Relaxed surfaces of La2Cu2Al (C2/c)

Miller indices refer to the conventional cell with roughly a = 10.0 Å, b = 5.8 Å, c = 8.1 Å, beta = 104.0°. A slab's termination, or an adsorbate's site, needn't be the most stable one. Unless it was free, the lattice is the bulk crystal's, which may come from another functional.

A (100) slab (6 Al, 12 Cu and 12 La atoms), relaxed in r2SCAN:
30
Lattice="5.7318 0 0 0 8.2067 0 0 0 28.0599" pbc="T T F"
La 0.928 1.85 7.781
La 4.804 5.953 7.781
Cu 3.645 3.019 8.246
Cu 2.087 7.122 8.246
Al 3.745 0.641 9.181
Al 1.986 4.745 9.181
Cu 2.064 2.362 10.427
Cu 3.668 6.465 10.427
La 4.9 3.625 10.677
La 0.832 7.728 10.677
La 3.761 0.662 12.623
La 1.97 4.766 12.623
Cu 0.844 1.879 12.69
Cu 4.888 5.982 12.69
Al 4.918 3.53 14.03
Al 0.814 7.633 14.03
Cu 4.888 1.078 15.37
La 1.97 2.294 15.437
Cu 0.844 5.181 15.37
La 3.761 6.398 15.437
La 4.9 3.435 17.383
La 0.832 7.538 17.383
Cu 3.668 0.595 17.633
Cu 2.064 4.698 17.633
Al 1.986 2.315 18.879
Al 3.745 6.419 18.879
Cu 3.645 4.041 19.814
Cu 2.087 8.144 19.814
La 4.804 1.107 20.279
La 0.928 5.21 20.279

A (110) slab (6 Al, 12 Cu and 12 La atoms), relaxed in r2SCAN:
30
Lattice="5.7379 0 0 -1.8772 7.9891 0 0 0 30.4781" pbc="T T F"
La 0.132 0.731 8.213
La 4.047 4.532 9.201
Cu 1.264 3.214 9.319
Al 2.961 1.377 9.683
Cu -0.213 7.184 10.178
Cu 2.408 7.204 10.192
Al 1.127 5.146 10.955
La -0.084 1.893 11.466
Cu 2.802 3.175 11.587
La 3.921 5.854 12.623
La 2.856 0.219 12.888
Cu 4 2.9 13.906
La 1.088 3.998 14.232
Al -0.047 0.701 14.59
Cu 2.333 6.664 15.225
Cu -0.325 6.623 15.253
Al 3.932 4.598 15.888
La 2.797 1.3 16.246
Cu -0.115 2.398 16.572
La 1.029 5.079 17.59
La 3.824 7.433 17.855
Cu 1.083 2.123 18.891
La 3.968 3.406 19.012
Al 2.758 0.153 19.523
Cu -0.401 6.083 20.287
Cu 2.22 6.103 20.3
Al 0.924 3.921 20.795
Cu 2.62 2.084 21.159
La -0.163 0.767 21.277
La 3.753 4.567 22.266

A (101) slab (8 Al, 16 Cu and 16 La atoms), relaxed in r2SCAN:
40
Lattice="5.7318 0 0 0 14.4663 0 0 0 25.0601" pbc="T T F"
Cu 2.002 6.184 8.149
Cu 0.864 13.417 8.149
La 3.634 3.516 8.235
La 4.964 10.749 8.235
Al 0.836 1.592 8.562
Al 2.03 8.825 8.562
La 4.882 7.035 8.696
La 3.715 14.268 8.696
Cu 0.705 4.179 9.058
Cu 2.161 11.412 9.058
Cu 4.882 2.01 10.453
Cu 3.716 9.243 10.453
La 2.016 6.416 11.008
La 0.849 13.649 11.008
Al 4.884 4.629 11.116
Al 3.714 11.862 11.116
La 2.006 2.724 11.487
La 0.86 9.957 11.487
Cu 3.636 0.096 11.769
Cu 4.961 7.329 11.769
Cu 0.77 4.96 13.292
Cu 2.096 12.194 13.292
La 4.872 2.332 13.573
La 3.726 9.566 13.573
Al 2.018 0.428 13.944
Al 0.848 7.661 13.944
La 3.715 5.873 14.053
La 4.882 13.106 14.053
Cu 2.016 3.047 14.607
Cu 0.85 10.28 14.607
Cu 3.571 0.877 16.002
Cu 5.026 8.11 16.002
La 0.85 5.254 16.364
La 2.016 12.488 16.364
Al 3.702 3.465 16.498
Al 4.896 10.698 16.498
La 0.768 1.541 16.825
La 2.098 8.774 16.825
Cu 3.73 6.105 16.911
Cu 4.868 13.339 16.911

A (021) slab (8 Al, 16 Cu and 16 La atoms), relaxed in r2SCAN:
40
Lattice="8.873 0 0 -3.1417 9.4323 0 0 0 25.2161" pbc="T T F"
La 0.255 3.892 8.194
Cu -2.717 8.699 8.176
Cu 2.683 5.885 8.335
La 5.225 1.725 8.389
Al 1.928 1.22 8.61
La 0.437 7.839 8.688
Al 3.752 8.285 8.82
La 5.627 5.518 8.924
Cu 8.172 1.181 9.25
Cu 3.017 3.537 9.175
Cu 7.027 3.213 10.327
Cu 3.443 0.817 10.624
La -2.373 8.435 11.002
Al -0.632 5.571 11.068
La 2.692 6.043 11.201
Al 4.551 3.231 11.256
La 1.036 2.614 11.463
La 6.261 0.346 11.73
Cu 5.708 5.635 11.879
Cu 0.57 8.009 11.874
Cu 0.813 5.215 13.343
Cu 4.549 7.588 13.337
La 7.137 3.445 13.486
La 3.489 1.177 13.753
Al -0.026 0.56 13.96
La -1.309 7.18 14.015
Al 2.016 7.652 14.148
La 3.757 4.788 14.214
Cu 1.082 2.974 14.592
Cu 6.371 0.578 14.889
Cu 1.508 0.254 16.042
Cu 5.226 2.61 15.966
La 4.63 7.705 16.293
Al 6.504 4.938 16.396
La 0.947 5.384 16.528
Al 2.598 2.571 16.607
La 8.173 2.067 16.827
Cu -1.299 7.338 16.881
Cu 4.1 4.525 17.041
La 1.129 9.331 17.022
